Relaxed structures from a DFT study of interstitial C at the (112)[1-10] symmetric tilt grain boundary in C11b WSi2

They can include metastable forms and reference structures, such as a clean host or a free molecule. Learned potentials proposed many of the starting structures, and made any amorphous part.

A periodic cell (CSi112W56), relaxed in r2SCAN with the first 20 atoms held:
169
Lattice="9.0838 0 0 4.5419 9.0292 0 0 0 28.2656" pbc="T T T"
W 1.135 0.499 0
W 5.677 0.499 0
W 5.677 5.014 0
W 10.219 5.014 0
Si 3.406 3.992 1.119
Si 7.948 3.992 1.119
Si 7.948 8.506 1.119
Si 12.49 8.506 1.119
Si 5.677 2.716 1.341
Si 10.219 2.716 1.341
Si 5.677 7.231 1.341
Si 10.219 7.231 1.341
Si 5.677 2.716 26.925
Si 10.219 2.716 26.925
Si 5.677 7.231 26.925
Si 10.219 7.231 26.925
Si 3.406 3.992 27.147
Si 7.948 3.992 27.147
Si 7.948 8.506 27.147
Si 12.49 8.506 27.147
W 3.407 1.674 2.211
W 7.949 1.674 2.211
W 3.407 6.188 2.211
W 7.949 6.188 2.211
Si 1.136 0.534 2.752
Si 5.678 0.534 2.755
Si 5.679 5.048 2.753
Si 10.22 5.049 2.755
Si 3.407 3.935 3.551
Si 7.949 3.935 3.553
Si 7.95 8.45 3.551
Si 12.491 8.45 3.552
W 5.678 2.798 4.094
W 10.22 2.799 4.093
W 5.679 7.312 4.093
W 10.22 7.313 4.096
Si 3.408 1.677 4.75
Si 7.949 1.677 4.75
Si 3.407 6.19 4.75
Si 7.95 6.19 4.752
Si 1.138 0.533 5.405
Si 5.679 0.534 5.412
Si 5.678 5.047 5.409
Si 10.22 5.048 5.413
W 3.407 3.934 6.1
W 7.949 3.934 6.105
W 7.953 8.45 6.101
W 12.49 8.448 6.099
Si 5.677 2.812 6.704
Si 10.221 2.813 6.703
Si 5.678 7.324 6.697
Si 10.221 7.327 6.707
Si 3.41 1.674 7.398
Si 7.955 1.663 7.389
Si 3.403 6.185 7.4
Si 7.95 6.186 7.401
W 1.133 0.55 8.002
W 5.689 0.557 8.024
W 5.681 5.064 8.016
W 10.211 5.061 8.025
Si 3.406 3.955 8.697
Si 7.943 3.95 8.704
Si 7.957 8.463 8.691
Si 12.494 8.469 8.702
Si 5.677 2.811 9.35
Si 5.676 7.302 9.331
Si 10.215 2.805 9.355
Si 10.22 7.327 9.362
W 3.403 1.691 10.011
W 3.394 6.198 10.016
W 7.949 6.196 10.035
W 7.953 1.679 10.091
Si 1.219 0.499 10.5
Si 5.686 0.563 10.569
Si 5.662 5.067 10.563
Si 10.2 5.066 10.571
Si 7.956 8.461 11.343
Si 12.534 8.451 11.345
Si 3.352 3.964 11.352
Si 7.895 3.968 11.399
W 10.136 2.783 11.893
W 5.563 2.854 11.899
W 5.705 7.309 11.877
W 10.238 7.346 11.909
C 8.492 1.173 12.264
Si 3.316 1.806 12.791
Si 3.395 6.316 12.782
Si 7.944 6.318 12.806
Si 1.083 0.456 12.97
Si 5.461 0.493 12.99
Si 10.21 5.002 13.008
Si 5.638 5.054 13.021
Si 7.334 1.948 13.357
W 3.386 4.04 14.13
W 12.464 8.559 14.126
W 7.933 4.119 14.213
W 7.945 8.543 14.158
Si 1.136 0.566 15.21
Si 5.64 0.564 15.27
Si 5.669 5.083 15.265
Si 10.214 5.082 15.26
Si 3.381 1.827 15.495
Si 3.396 6.353 15.483
Si 7.939 6.356 15.524
Si 7.987 1.816 15.646
W 5.667 2.872 16.368
W 10.215 2.875 16.363
W 5.668 7.394 16.355
W 10.218 7.391 16.357
Si 3.403 4.006 16.912
Si 7.938 4.024 16.931
Si 7.941 8.525 16.914
Si 12.486 8.508 16.922
Si 1.135 0.6 17.693
Si 5.667 0.599 17.711
Si 5.67 5.12 17.704
Si 10.216 5.118 17.703
W 3.399 1.737 18.241
W 7.942 1.737 18.249
W 3.4 6.252 18.238
W 7.943 6.257 18.249
Si 5.667 2.857 18.911
Si 10.217 2.856 18.909
Si 5.672 7.372 18.905
Si 10.214 7.37 18.909
Si 3.401 3.993 19.57
Si 7.943 3.996 19.577
Si 7.942 8.51 19.571
Si 12.486 8.507 19.572
W 1.129 0.592 20.246
W 5.674 0.592 20.249
W 5.672 5.106 20.247
W 10.215 5.106 20.247
Si 3.401 1.709 20.864
Si 7.944 1.707 20.875
Si 3.402 6.223 20.864
Si 7.944 6.225 20.867
Si 5.673 2.847 21.559
Si 10.216 2.846 21.559
Si 5.673 7.361 21.558
Si 10.215 7.361 21.559
W 3.402 3.965 22.168
W 7.945 3.965 22.169
W 7.945 8.48 22.168
W 12.486 8.479 22.168
Si 1.133 0.561 22.851
Si 5.673 0.561 22.853
Si 5.674 5.075 22.853
Si 10.216 5.075 22.853
Si 3.403 1.699 23.515
Si 7.946 1.699 23.517
Si 3.404 6.213 23.514
Si 7.945 6.214 23.515
W 5.675 2.817 24.173
W 10.217 2.817 24.173
W 5.675 7.332 24.172
W 10.217 7.332 24.172
Si 3.404 3.952 24.714
Si 7.946 3.952 24.715
Si 7.946 8.466 24.714
Si 12.488 8.466 24.714
Si 1.134 0.547 25.507
Si 5.676 0.546 25.508
Si 5.676 5.061 25.508
Si 10.218 5.061 25.508
W 3.405 1.681 26.058
W 7.947 1.681 26.058
W 3.405 6.196 26.058
W 7.947 6.196 26.058

A slab (CSi112W56), relaxed in r2SCAN with the first 20 atoms held:
169
Lattice="9.0838 0 0 4.5419 9.0292 0 0 0 40.47" pbc="T T F"
Si 5.676 2.762 17.906
Si 10.218 2.762 17.906
Si 5.676 7.276 17.906
Si 10.218 7.276 17.906
Si 3.405 4.038 18.129
Si 7.947 4.038 18.129
Si 7.947 8.552 18.129
Si 12.489 8.552 18.129
W 1.134 0.542 19.252
W 5.676 0.542 19.252
W 5.676 5.057 19.252
W 10.218 5.057 19.252
Si 3.405 4.036 20.371
Si 7.947 4.036 20.371
Si 7.947 8.551 20.371
Si 12.489 8.551 20.371
Si 5.676 2.761 20.596
Si 10.218 2.761 20.596
Si 5.676 7.275 20.596
Si 10.218 7.275 20.596
Si 3.405 2.214 6.501
Si 7.947 2.214 6.501
Si 3.405 6.728 6.501
Si 7.947 6.728 6.501
W 5.676 2.813 7.374
W 10.218 2.813 7.374
W 5.676 7.328 7.374
W 10.218 7.328 7.374
Si 3.405 4.011 7.985
Si 7.947 4.011 7.985
Si 7.947 8.525 7.985
Si 12.489 8.525 7.985
Si 1.134 0.601 8.484
Si 5.676 0.601 8.484
Si 5.676 5.116 8.484
Si 10.218 5.116 8.484
W 3.405 1.74 9.261
W 7.947 1.74 9.261
W 3.405 6.255 9.262
W 7.947 6.255 9.262
Si 5.676 2.853 9.885
Si 10.218 2.853 9.885
Si 5.676 7.368 9.885
Si 10.218 7.368 9.885
Si 3.405 3.996 10.536
Si 7.947 3.996 10.536
Si 7.947 8.511 10.536
Si 12.489 8.511 10.536
W 1.134 0.605 11.209
W 5.676 0.605 11.209
W 5.676 5.119 11.209
W 10.218 5.119 11.209
Si 3.405 1.729 11.84
Si 7.947 1.729 11.84
Si 3.405 6.243 11.84
Si 7.947 6.243 11.84
Si 5.676 2.862 12.527
Si 10.218 2.862 12.527
Si 5.676 7.377 12.528
Si 10.218 7.377 12.528
W 3.405 3.992 13.15
W 7.947 3.992 13.15
W 7.947 8.507 13.15
W 12.489 8.507 13.15
Si 1.134 0.593 13.814
Si 5.676 0.593 13.814
Si 5.676 5.108 13.814
Si 10.218 5.108 13.813
Si 3.405 1.728 14.492
Si 7.947 1.728 14.492
Si 3.405 6.243 14.491
Si 7.947 6.243 14.491
W 5.676 2.853 15.15
W 10.218 2.853 15.15
W 5.676 7.368 15.15
W 10.218 7.368 15.15
Si 3.405 3.989 15.692
Si 7.947 3.989 15.692
Si 7.947 8.503 15.692
Si 12.489 8.503 15.692
Si 1.134 0.586 16.48
Si 5.676 0.586 16.48
Si 5.676 5.101 16.48
Si 10.218 5.101 16.48
W 3.405 1.722 17.04
W 7.947 1.722 17.04
W 3.405 6.237 17.039
W 7.947 6.237 17.039
W 3.405 1.721 21.464
W 7.947 1.721 21.465
W 3.405 6.236 21.464
W 7.947 6.236 21.465
Si 1.134 0.585 22.017
Si 5.676 0.585 22.018
Si 5.676 5.099 22.018
Si 10.218 5.1 22.018
Si 3.405 3.988 22.808
Si 7.947 3.987 22.809
Si 7.947 8.502 22.808
Si 12.489 8.502 22.809
W 5.676 2.853 23.353
W 10.217 2.853 23.353
W 5.676 7.366 23.354
W 10.218 7.367 23.354
Si 3.405 1.73 24.007
Si 7.947 1.731 24.012
Si 3.405 6.245 24.009
Si 7.947 6.244 24.011
Si 1.133 0.593 24.682
Si 5.677 0.593 24.684
Si 5.676 5.107 24.685
Si 10.218 5.107 24.683
W 3.405 3.994 25.353
W 7.947 3.993 25.358
W 7.947 8.507 25.355
W 12.488 8.508 25.357
Si 5.677 2.871 25.975
Si 10.216 2.871 25.975
Si 5.676 7.385 25.974
Si 10.217 7.386 25.974
Si 3.404 1.729 26.643
Si 7.946 1.733 26.662
Si 3.407 6.248 26.657
Si 7.947 6.247 26.663
W 1.133 0.617 27.295
W 5.674 0.617 27.297
W 5.674 5.127 27.299
W 10.22 5.128 27.298
Si 3.406 4.003 27.946
Si 7.946 4.006 27.963
Si 7.945 8.517 27.954
Si 12.489 8.523 27.959
Si 5.679 2.869 28.622
Si 10.219 2.867 28.621
Si 5.672 7.374 28.611
Si 10.217 7.377 28.616
W 3.405 1.74 29.248
W 7.949 1.752 29.275
W 3.402 6.254 29.254
W 7.946 6.253 29.258
Si 1.126 0.623 29.929
Si 5.689 0.621 29.929
Si 10.209 5.139 29.933
Si 5.685 5.148 29.954
Si 3.416 4.002 30.548
Si 7.955 4.016 30.617
Si 7.94 8.483 30.569
Si 12.479 8.503 30.586
W 5.676 2.883 31.216
W 10.231 2.873 31.218
W 5.671 7.411 31.199
W 10.209 7.386 31.198
Si 3.575 1.677 31.796
Si 7.931 1.746 31.985
Si 3.38 6.246 31.973
Si 7.955 6.279 32.049
Si 5.7 0.622 32.547
Si 10.217 5.162 32.55
Si 0.969 0.542 32.581
Si 5.645 5.233 32.62
W 3.372 3.926 33.021
C 2.183 1.878 33.077
W 7.95 3.96 33.106
W 12.455 8.442 33.099
W 7.93 8.535 33.055
Si 5.66 3.298 33.934
Si 5.659 7.551 33.894
Si 10.139 7.719 33.9
Si 10.215 3.214 33.981

A slab (CSi112W56), relaxed in r2SCAN with the first 20 atoms held:
169
Lattice="9.0838 0 0 4.5419 9.0292 0 0 0 40.47" pbc="T T F"
Si 5.676 2.762 17.906
Si 10.218 2.762 17.906
Si 5.676 7.276 17.906
Si 10.218 7.276 17.906
Si 3.405 4.038 18.129
Si 7.947 4.038 18.129
Si 7.947 8.552 18.129
Si 12.489 8.552 18.129
W 1.134 0.542 19.252
W 5.676 0.542 19.252
W 5.676 5.057 19.252
W 10.218 5.057 19.252
Si 3.405 4.036 20.371
Si 7.947 4.036 20.371
Si 7.947 8.551 20.371
Si 12.489 8.551 20.371
Si 5.676 2.761 20.596
Si 10.218 2.761 20.596
Si 5.676 7.275 20.596
Si 10.218 7.275 20.596
Si 3.405 2.213 6.501
Si 7.946 2.213 6.501
Si 3.405 6.728 6.501
Si 7.946 6.728 6.501
W 5.676 2.813 7.374
W 10.217 2.813 7.374
W 5.676 7.328 7.374
W 10.217 7.328 7.374
Si 3.405 4.011 7.985
Si 7.947 4.011 7.985
Si 7.947 8.525 7.985
Si 12.489 8.525 7.985
Si 1.134 0.601 8.484
Si 5.676 0.601 8.484
Si 5.676 5.115 8.484
Si 10.218 5.115 8.484
W 3.405 1.74 9.262
W 7.947 1.74 9.262
W 3.405 6.255 9.262
W 7.947 6.255 9.262
Si 5.676 2.853 9.885
Si 10.218 2.853 9.885
Si 5.676 7.367 9.885
Si 10.218 7.367 9.885
Si 3.405 3.996 10.536
Si 7.947 3.996 10.536
Si 7.947 8.511 10.536
Si 12.489 8.511 10.536
W 1.134 0.605 11.209
W 5.676 0.605 11.209
W 5.676 5.119 11.209
W 10.218 5.119 11.209
Si 3.405 1.729 11.841
Si 7.947 1.729 11.841
Si 3.405 6.243 11.841
Si 7.947 6.243 11.841
Si 5.676 2.862 12.528
Si 10.218 2.862 12.528
Si 5.676 7.376 12.528
Si 10.218 7.376 12.528
W 3.405 3.992 13.15
W 7.947 3.992 13.15
W 7.947 8.507 13.15
W 12.489 8.507 13.15
Si 1.134 0.593 13.814
Si 5.676 0.593 13.814
Si 5.676 5.108 13.814
Si 10.218 5.108 13.814
Si 3.405 1.728 14.492
Si 7.947 1.728 14.492
Si 3.405 6.243 14.491
Si 7.947 6.243 14.491
W 5.676 2.853 15.15
W 10.218 2.853 15.15
W 5.676 7.368 15.15
W 10.218 7.368 15.15
Si 3.405 3.989 15.692
Si 7.947 3.989 15.692
Si 7.947 8.503 15.692
Si 12.489 8.503 15.692
Si 1.134 0.586 16.48
Si 5.676 0.586 16.48
Si 5.676 5.101 16.48
Si 10.218 5.101 16.48
W 3.405 1.722 17.039
W 7.947 1.722 17.039
W 3.405 6.237 17.039
W 7.947 6.237 17.039
W 3.405 1.721 21.463
W 7.947 1.721 21.463
W 3.405 6.236 21.464
W 7.947 6.236 21.464
Si 1.134 0.584 22.019
Si 5.676 0.584 22.018
Si 5.676 5.099 22.019
Si 10.218 5.099 22.017
Si 3.405 3.987 22.808
Si 7.947 3.987 22.808
Si 7.947 8.501 22.809
Si 12.489 8.501 22.809
W 5.676 2.851 23.351
W 10.218 2.851 23.351
W 5.676 7.365 23.352
W 10.218 7.365 23.351
Si 3.405 1.729 24.01
Si 7.947 1.729 24.01
Si 3.405 6.244 24.012
Si 7.947 6.244 24.012
Si 1.134 0.591 24.688
Si 5.676 0.591 24.684
Si 5.676 5.106 24.685
Si 10.218 5.105 24.68
W 3.405 3.991 25.354
W 7.947 3.991 25.354
W 7.946 8.505 25.353
W 12.489 8.505 25.353
Si 5.676 2.869 25.976
Si 10.218 2.867 25.972
Si 5.676 7.383 25.978
Si 10.218 7.384 25.977
Si 3.405 1.728 26.656
Si 7.946 1.728 26.656
Si 3.406 6.247 26.663
Si 7.945 6.247 26.663
W 1.134 0.607 27.296
W 5.676 0.61 27.289
W 5.676 5.127 27.295
W 10.218 5.126 27.29
Si 3.408 4.003 27.96
Si 7.944 4.003 27.96
Si 7.942 8.518 27.966
Si 12.493 8.518 27.966
Si 10.218 2.845 28.588
Si 5.675 2.866 28.626
Si 5.675 7.378 28.628
Si 10.217 7.38 28.619
W 3.401 1.741 29.252
W 7.95 1.741 29.252
W 3.399 6.255 29.261
W 7.953 6.255 29.261
Si 5.676 0.613 29.92
Si 5.676 5.139 29.949
Si 10.217 5.134 29.898
Si 1.134 0.626 29.989
Si 3.404 3.998 30.591
Si 7.947 3.998 30.591
Si 7.919 8.497 30.599
Si 12.516 8.496 30.599
W 5.676 2.875 31.193
W 10.217 2.917 31.204
W 5.676 7.333 31.209
W 10.217 7.393 31.201
Si 3.422 1.705 31.9
Si 7.929 1.705 31.899
Si 3.414 6.246 32.021
Si 7.937 6.246 32.021
Si 5.675 0.652 32.486
Si 5.675 5.114 32.509
Si 10.217 5.188 32.455
Si 1.134 0.96 32.965
W 3.249 3.882 33.113
W 8.101 3.881 33.113
W 7.941 8.503 33.092
W 12.492 8.503 33.092
C 10.217 2.782 33.385
Si 5.674 3.3 33.933
Si 5.675 7.841 33.897
Si 10.217 7.852 33.934
Si 10.216 4.186 34.646

A slab (CSi112W56), relaxed in r2SCAN with the first 20 atoms held:
169
Lattice="9.0838 0 0 4.5419 9.0292 0 0 0 40.47" pbc="T T F"
Si 5.676 2.762 17.906
Si 10.218 2.762 17.906
Si 5.676 7.276 17.906
Si 10.218 7.276 17.906
Si 3.405 4.038 18.129
Si 7.947 4.038 18.129
Si 7.947 8.552 18.129
Si 12.489 8.552 18.129
W 1.134 0.542 19.252
W 5.676 0.542 19.252
W 5.676 5.057 19.252
W 10.218 5.057 19.252
Si 3.405 4.036 20.371
Si 7.947 4.036 20.371
Si 7.947 8.551 20.371
Si 12.489 8.551 20.371
Si 5.676 2.761 20.596
Si 10.218 2.761 20.596
Si 5.676 7.275 20.596
Si 10.218 7.275 20.596
Si 3.405 2.213 6.501
Si 7.947 2.213 6.501
Si 3.405 6.728 6.501
Si 7.947 6.728 6.501
W 5.676 2.813 7.374
W 10.218 2.813 7.374
W 5.676 7.328 7.374
W 10.217 7.328 7.374
Si 3.405 4.011 7.985
Si 7.947 4.011 7.985
Si 7.947 8.525 7.985
Si 12.489 8.525 7.985
Si 1.134 0.601 8.485
Si 5.676 0.601 8.485
Si 5.676 5.116 8.485
Si 10.218 5.116 8.485
W 3.405 1.74 9.262
W 7.947 1.74 9.262
W 3.405 6.255 9.262
W 7.947 6.255 9.262
Si 5.676 2.853 9.885
Si 10.218 2.853 9.885
Si 5.676 7.367 9.885
Si 10.218 7.367 9.885
Si 3.405 3.996 10.536
Si 7.947 3.996 10.536
Si 7.947 8.511 10.536
Si 12.489 8.511 10.536
W 1.134 0.605 11.21
W 5.676 0.605 11.21
W 5.676 5.119 11.21
W 10.218 5.119 11.21
Si 3.405 1.729 11.841
Si 7.947 1.729 11.841
Si 3.405 6.243 11.841
Si 7.947 6.243 11.841
Si 5.676 2.862 12.528
Si 10.218 2.862 12.528
Si 5.676 7.376 12.528
Si 10.218 7.376 12.528
W 3.405 3.992 13.151
W 7.947 3.992 13.151
W 7.947 8.507 13.151
W 12.489 8.507 13.151
Si 1.134 0.593 13.814
Si 5.676 0.593 13.814
Si 5.676 5.108 13.814
Si 10.218 5.108 13.814
Si 3.405 1.728 14.492
Si 7.947 1.728 14.492
Si 3.405 6.243 14.492
Si 7.947 6.243 14.492
W 5.676 2.853 15.151
W 10.218 2.853 15.151
W 5.676 7.368 15.151
W 10.218 7.368 15.151
Si 3.405 3.989 15.692
Si 7.947 3.989 15.692
Si 7.947 8.503 15.692
Si 12.489 8.503 15.692
Si 1.134 0.586 16.48
Si 5.676 0.586 16.48
Si 5.676 5.101 16.48
Si 10.218 5.101 16.48
W 3.405 1.722 17.04
W 7.947 1.722 17.04
W 3.405 6.237 17.04
W 7.947 6.237 17.04
W 3.405 1.721 21.465
W 7.947 1.721 21.465
W 3.405 6.236 21.465
W 7.947 6.236 21.465
Si 1.134 0.585 22.017
Si 5.676 0.585 22.017
Si 5.676 5.099 22.017
Si 10.218 5.099 22.017
Si 3.405 3.988 22.808
Si 7.947 3.987 22.809
Si 7.947 8.501 22.808
Si 12.489 8.501 22.81
W 5.677 2.852 23.353
W 10.217 2.852 23.353
W 5.676 7.366 23.354
W 10.217 7.366 23.354
Si 3.405 1.731 24.007
Si 7.947 1.73 24.011
Si 3.405 6.245 24.012
Si 7.947 6.244 24.009
Si 1.134 0.591 24.681
Si 5.676 0.591 24.681
Si 5.675 5.108 24.683
Si 10.218 5.108 24.683
W 3.405 3.994 25.352
W 7.947 3.993 25.358
W 7.947 8.506 25.356
W 12.489 8.507 25.359
Si 5.676 2.872 25.974
Si 10.217 2.872 25.974
Si 5.675 7.385 25.977
Si 10.218 7.385 25.977
Si 3.405 1.73 26.639
Si 7.947 1.731 26.658
Si 3.405 6.248 26.668
Si 7.947 6.246 26.657
W 1.13 0.612 27.296
W 5.679 0.612 27.296
W 5.671 5.131 27.297
W 10.223 5.131 27.297
Si 3.405 4.01 27.951
Si 7.947 4.012 27.96
Si 7.947 8.517 27.957
Si 12.489 8.52 27.96
Si 5.678 2.871 28.616
Si 10.216 2.871 28.616
Si 5.678 7.378 28.63
Si 10.215 7.379 28.63
W 3.405 1.746 29.221
W 7.947 1.745 29.267
W 3.405 6.263 29.299
W 7.947 6.254 29.254
Si 1.131 0.622 29.908
Si 5.679 0.622 29.908
Si 5.679 5.141 29.922
Si 10.214 5.141 29.921
Si 3.405 4.011 30.592
Si 7.947 4.002 30.592
Si 7.947 8.513 30.608
Si 12.488 8.508 30.6
W 5.669 2.887 31.191
W 10.225 2.887 31.191
W 5.708 7.394 31.236
W 10.185 7.394 31.236
Si 3.405 1.746 31.725
Si 7.947 6.247 31.928
Si 7.947 1.784 31.96
Si 3.405 6.274 32.034
Si 1.056 0.666 32.476
Si 5.754 0.667 32.476
Si 5.654 5.151 32.505
Si 10.238 5.151 32.504
W 7.947 3.975 33.097
W 12.489 8.502 33.101
W 3.404 3.704 33.156
W 7.947 8.745 33.175
C 3.404 1.61 33.686
Si 5.725 3.418 34.04
Si 10.168 3.421 34.042
Si 5.684 7.878 33.973
Si 10.21 7.881 33.974

A slab (CSi112W56), relaxed in r2SCAN with the first 20 atoms held:
169
Lattice="9.0838 0 0 4.5419 9.0292 0 0 0 40.47" pbc="T T F"
Si 5.676 2.762 17.906
Si 10.218 2.762 17.906
Si 5.676 7.276 17.906
Si 10.218 7.276 17.906
Si 3.405 4.038 18.129
Si 7.947 4.038 18.129
Si 7.947 8.552 18.129
Si 12.489 8.552 18.129
W 1.134 0.542 19.252
W 5.676 0.542 19.252
W 5.676 5.057 19.252
W 10.218 5.057 19.252
Si 3.405 4.036 20.371
Si 7.947 4.036 20.371
Si 7.947 8.551 20.371
Si 12.489 8.551 20.371
Si 5.676 2.761 20.596
Si 10.218 2.761 20.596
Si 5.676 7.275 20.596
Si 10.218 7.275 20.596
Si 3.403 2.213 6.501
Si 7.945 2.213 6.501
Si 3.403 6.728 6.501
Si 7.945 6.728 6.501
W 5.674 2.813 7.374
W 10.216 2.813 7.373
W 5.674 7.328 7.374
W 10.216 7.328 7.373
Si 3.404 4.011 7.985
Si 7.946 4.011 7.985
Si 7.946 8.525 7.985
Si 12.487 8.525 7.985
Si 1.133 0.601 8.484
Si 5.675 0.601 8.484
Si 5.675 5.115 8.484
Si 10.216 5.115 8.484
W 3.404 1.74 9.261
W 7.946 1.74 9.261
W 3.404 6.254 9.261
W 7.946 6.254 9.261
Si 5.675 2.853 9.885
Si 10.217 2.853 9.885
Si 5.675 7.367 9.885
Si 10.217 7.367 9.885
Si 3.404 3.996 10.536
Si 7.946 3.996 10.536
Si 7.946 8.511 10.536
Si 12.488 8.511 10.536
W 1.133 0.605 11.209
W 5.675 0.605 11.209
W 5.675 5.119 11.209
W 10.217 5.119 11.209
Si 3.404 1.729 11.84
Si 7.946 1.729 11.84
Si 3.404 6.243 11.84
Si 7.946 6.243 11.84
Si 5.675 2.862 12.527
Si 10.217 2.862 12.527
Si 5.675 7.376 12.527
Si 10.217 7.376 12.527
W 3.404 3.992 13.15
W 7.946 3.992 13.15
W 7.946 8.507 13.15
W 12.488 8.507 13.15
Si 1.133 0.593 13.813
Si 5.675 0.593 13.813
Si 5.675 5.108 13.813
Si 10.217 5.108 13.813
Si 3.404 1.728 14.491
Si 7.946 1.728 14.491
Si 3.404 6.243 14.491
Si 7.946 6.243 14.491
W 5.675 2.853 15.15
W 10.217 2.853 15.15
W 5.675 7.368 15.15
W 10.217 7.368 15.15
Si 3.404 3.989 15.691
Si 7.946 3.989 15.691
Si 7.946 8.503 15.691
Si 12.488 8.503 15.691
Si 1.134 0.586 16.48
Si 5.676 0.586 16.48
Si 5.676 5.101 16.479
Si 10.217 5.101 16.479
W 3.405 1.722 17.04
W 7.947 1.722 17.04
W 3.405 6.237 17.04
W 7.947 6.237 17.04
W 3.406 1.721 21.465
W 7.947 1.721 21.465
W 3.406 6.235 21.465
W 7.947 6.235 21.465
Si 1.135 0.584 22.016
Si 5.676 0.584 22.017
Si 5.676 5.099 22.017
Si 10.218 5.099 22.016
Si 3.406 3.987 22.809
Si 7.947 3.987 22.809
Si 7.947 8.501 22.809
Si 12.489 8.501 22.809
W 5.676 2.851 23.355
W 10.218 2.851 23.353
W 5.676 7.366 23.354
W 10.218 7.366 23.353
Si 3.406 1.729 24.009
Si 7.947 1.729 24.009
Si 3.406 6.245 24.011
Si 7.947 6.245 24.011
Si 1.135 0.59 24.681
Si 5.676 0.591 24.683
Si 5.676 5.106 24.683
Si 10.218 5.106 24.68
W 3.405 3.993 25.358
W 7.948 3.993 25.358
W 7.949 8.507 25.357
W 12.488 8.507 25.357
Si 5.676 2.87 25.974
Si 10.218 2.87 25.966
Si 5.677 7.383 25.973
Si 10.218 7.386 25.974
Si 3.407 1.731 26.659
Si 7.946 1.731 26.659
Si 3.405 6.246 26.659
Si 7.948 6.246 26.659
W 1.135 0.611 27.291
W 5.677 0.616 27.3
W 5.677 5.129 27.296
W 10.219 5.129 27.299
Si 3.409 4.006 27.957
Si 7.945 4.006 27.957
Si 7.946 8.521 27.957
Si 12.491 8.521 27.957
Si 5.677 2.867 28.627
Si 10.219 2.852 28.575
Si 5.677 7.376 28.624
Si 10.219 7.384 28.617
W 3.388 1.749 29.266
W 7.966 1.75 29.266
W 3.405 6.257 29.268
W 7.949 6.257 29.268
Si 1.135 0.61 29.91
Si 5.677 0.627 29.927
Si 5.677 5.133 29.929
Si 10.219 5.146 29.91
Si 3.414 3.999 30.588
Si 7.94 3.999 30.588
Si 7.947 8.509 30.587
Si 12.492 8.509 30.587
W 5.677 2.884 31.199
W 5.677 7.388 31.21
W 10.219 7.412 31.193
W 10.219 2.901 31.259
Si 3.45 1.728 31.965
Si 7.904 1.727 31.964
Si 3.434 6.26 31.985
Si 7.921 6.261 31.986
Si 1.135 0.611 32.474
Si 5.677 0.641 32.515
Si 5.677 5.143 32.514
Si 10.219 5.287 32.512
W 3.289 3.939 33.103
W 8.064 3.938 33.103
W 7.947 8.48 33.09
W 12.492 8.479 33.09
C 10.219 3.401 33.229
Si 5.677 3.342 33.953
Si 10.219 7.811 33.952
Si 5.677 7.894 34.006
Si 10.216 4.37 34.814
